Relaxed point defects in Ca8Au3Si12 (Cmmm)

Each is one defect in a periodic cell, named by the atoms that it adds and removes. Nearby atoms may have rearranged, and its site needn't be the most stable one. Unless it was free, the lattice is the bulk crystal's, which may come from another functional.

One Ca vacancy (Au12Ca31Si48), relaxed in r2SCAN:
91
Lattice="-8.2263 0 0 0 14.2557 0 -16.4525 14.2557 -17.0885" pbc="T T T"
Si -22.652 15.419 -17.085
Si -18.479 15.419 -17.085
Si -22.652 27.348 -17.085
Si -18.479 27.348 -17.085
Ca -20.566 14.256 -15.104
Ca -22.614 17.822 -15.12
Ca -18.517 17.822 -15.12
Ca -16.453 21.384 -15.121
Ca -22.614 24.945 -15.12
Ca -18.517 24.945 -15.12
Ca -16.453 14.256 -15.039
Ca -20.566 21.384 -15.045
Si -20.566 11.915 -12.874
Au -16.453 11.857 -12.89
Si -18.546 13.091 -12.891
Si -14.359 13.091 -12.891
Si -18.546 15.42 -12.891
Si -14.359 15.42 -12.891
Si -20.566 16.597 -12.874
Au -16.453 16.655 -12.89
Au -20.566 19.017 -12.89
Si -16.453 19.068 -12.871
Si -18.458 20.224 -12.886
Si -14.447 20.224 -12.886
Si -18.458 22.543 -12.886
Si -14.447 22.543 -12.886
Au -20.566 23.75 -12.89
Si -16.453 23.699 -12.871
Ca -18.5 10.666 -10.711
Ca -14.405 10.666 -10.711
Ca -16.453 14.256 -10.722
Ca -12.339 14.256 -10.722
Ca -18.5 17.846 -10.711
Ca -14.405 17.846 -10.711
Ca -12.339 21.384 -10.72
Si -14.429 13.093 -8.559
Si -10.25 13.093 -8.559
Si -14.429 15.418 -8.559
Si -10.25 15.418 -8.559
Si -14.369 8.285 -8.546
Si -10.31 8.285 -8.546
Si -12.339 9.433 -8.506
Au -8.226 9.51 -8.525
Si -16.453 11.934 -8.548
Au -12.339 11.863 -8.544
Si -16.453 16.577 -8.548
Au -12.339 16.648 -8.544
Au -8.226 19.002 -8.525
Si -12.339 19.078 -8.506
Si -14.369 20.226 -8.546
Si -10.31 20.226 -8.546
Ca -12.339 7.128 -6.362
Ca -8.226 7.128 -6.39
Ca -10.278 10.686 -6.377
Ca -6.175 10.686 -6.377
Ca -12.339 14.256 -6.376
Ca -8.226 14.256 -6.383
Ca -10.278 17.825 -6.377
Ca -6.175 17.825 -6.377
Au -4.113 4.745 -4.193
Si -8.226 4.797 -4.214
Si -10.243 5.968 -4.202
Si -6.209 5.968 -4.202
Si -10.243 8.288 -4.202
Si -6.209 8.288 -4.202
Si -8.226 9.459 -4.214
Au -4.113 9.511 -4.193
Au -8.226 11.877 -4.205
Si -4.113 11.925 -4.217
Si -10.322 13.095 -4.199
Si -6.13 13.095 -4.199
Si -10.322 15.417 -4.199
Si -6.13 15.417 -4.199
Au -8.226 16.635 -4.205
Si -4.113 16.586 -4.217
Ca -6.172 3.565 -1.969
Ca -2.054 3.565 -1.969
Ca -8.226 7.128 -1.986
Ca -4.113 7.128 -2.048
Ca -6.172 10.69 -1.969
Ca -2.054 10.69 -1.969
Ca -8.226 14.256 -2.045
Ca -4.113 14.256 -1.98
Si -8.226 2.345 -0.008
Si -4.113 4.784 -0.011
Si -6.14 5.967 -0.005
Si -2.086 5.967 -0.005
Si -6.14 8.289 -0.005
Si -2.086 8.289 -0.005
Si -4.113 9.471 -0.011
Si -8.226 11.911 -0.008
